Relaxed surfaces of CaY2O4 (Pnma)

Miller indices refer to the conventional cell with roughly a = 10.0 Å, b = 3.4 Å, c = 11.8 Å. A slab's termination, or an adsorbate's site, needn't be the most stable one. Unless it was free, the lattice is the bulk crystal's, which may come from another functional.

A (001) slab (8 Ca, 32 O and 16 Y atoms), relaxed in r2SCAN with the first 32 atoms held:
56
Lattice="3.3701 0 0 0 9.7745 0 0 0 37.8257" pbc="T T F"
O 2.528 2.747 12.317
O 0.843 9.721 12.598
O 0.843 4.833 13.509
O 2.528 7.634 13.791
Ca 0.843 2.477 14.265
Y 2.528 5.589 14.65
Y 0.843 8.933 14.677
O 2.528 0.723 15.01
O 2.528 3.542 15.789
O 0.843 6.233 16.178
O 0.843 9.051 16.957
Y 2.528 0.842 17.29
Y 0.843 4.185 17.317
Ca 2.528 7.298 17.702
O 0.843 2.14 18.176
O 2.528 4.941 18.457
O 2.528 0.054 19.368
O 0.843 7.028 19.65
Ca 2.528 2.41 20.124
Y 2.528 5.729 20.536
Y 0.843 9.072 20.509
O 0.843 4.164 20.869
O 0.843 1.345 21.648
O 2.528 8.429 22.037
O 2.528 5.61 22.816
Y 0.843 4.045 23.149
Y 2.528 0.702 23.176
Ca 0.843 7.364 23.561
O 2.528 2.747 24.035
O 0.843 9.721 24.317
O 0.843 4.833 25.227
O 2.528 7.634 25.509
O 2.528 0.434 7.804
O 0.843 7.02 8.2
Y 0.843 9.173 8.645
Ca 2.528 2.432 8.667
Y 2.528 5.899 8.908
O 0.843 4.186 9.012
O 0.843 1.48 10.042
O 2.528 8.467 10.31
O 2.528 5.601 11.085
Y 0.843 4.024 11.436
Y 2.528 0.68 11.463
Ca 0.843 7.425 11.791
Ca 0.843 2.538 26.035
Y 2.528 5.567 26.363
Y 0.843 8.911 26.39
O 2.528 0.714 26.741
O 2.528 3.58 27.515
O 0.843 6.367 27.784
O 0.843 9.073 28.814
Y 2.528 1.012 28.917
Y 0.843 4.286 29.18
Ca 2.528 7.319 29.159
O 0.843 2.133 29.626
O 2.528 5.321 30.021
